Relaxed crystal structures

InAlP2 (I-42d), relaxed in r2SCAN:
{"group": "I-42d", "cell": {"a": 5.686, "c": 11.317}, "sites": [["In", "4a", 0, 0, 0], ["Al", "4b", 0, 0, 0.5], ["P", "8d", 0.2775, 0.25, 0.125]]}

InGa2P3 (Cc), relaxed in r2SCAN:
{"group": "Cc", "cell": {"a": 6.854, "b": 11.893, "c": 6.843, "beta": 109.22}, "sites": [["In", "4a", 0, 0.0862, 0], ["Ga", "4a", 0.0005, 0.417, -0.0001], ["Ga", "4a", -0.0007, 0.7459, -0.0005], ["P", "4a", 0.3928, 0.0818, 0.1325], ["P", "4a", 0.3634, 0.4067, 0.1097], ["P", "4a", 0.3672, 0.7607, 0.1307]]}

InAlP2 (Pna21), relaxed in r2SCAN:
{"group": "Pna2_1", "cell": {"a": 6.929, "b": 8.022, "c": 6.59}, "sites": [["Al", "4a", 0.0794, 0.1256, 0], ["In", "4a", 0.0871, 0.624, 1.0009], ["P", "4a", 0.0705, 0.1127, 0.3602], ["P", "4a", 0.0955, 0.6376, 0.389]]}

In2AlP3 (Cmc21), relaxed in r2SCAN:
{"group": "Cmc2_1", "cell": {"a": 12.179, "b": 7.033, "c": 6.668}, "sites": [["Al", "4a", 0, 0.3388, 0], ["In", "8b", 0.1637, 0.8302, 0.0014], ["P", "4a", 0, 0.3525, 0.3577], ["P", "8b", 0.1575, 0.8241, 0.3848]]}

InAlP2 (Pmc21), relaxed in r2SCAN:
{"group": "Pmc2_1", "cell": {"a": 4.001, "b": 6.948, "c": 6.596}, "sites": [["Al", "2a", 0, 0.3371, 0], ["In", "2b", 0.5, 0.8286, 0.0026], ["P", "2a", 0, 0.3499, 0.3601], ["P", "2b", 0.5, 0.8195, 0.3904]]}

InGaAl2P4 (Pmn21), relaxed in r2SCAN:
{"group": "Pmn2_1", "cell": {"a": 7.872, "b": 6.791, "c": 6.469}, "sites": [["In", "2a", 0, 0.8345, 0], ["Ga", "2a", 0, 0.1726, 0.4995], ["Al", "4b", 0.2509, 0.335, -0.0019], ["P", "2a", 0, 0.838, 0.3948], ["P", "2a", 0, 0.1873, 0.8665], ["P", "4b", 0.2373, 0.341, 0.3652]]}
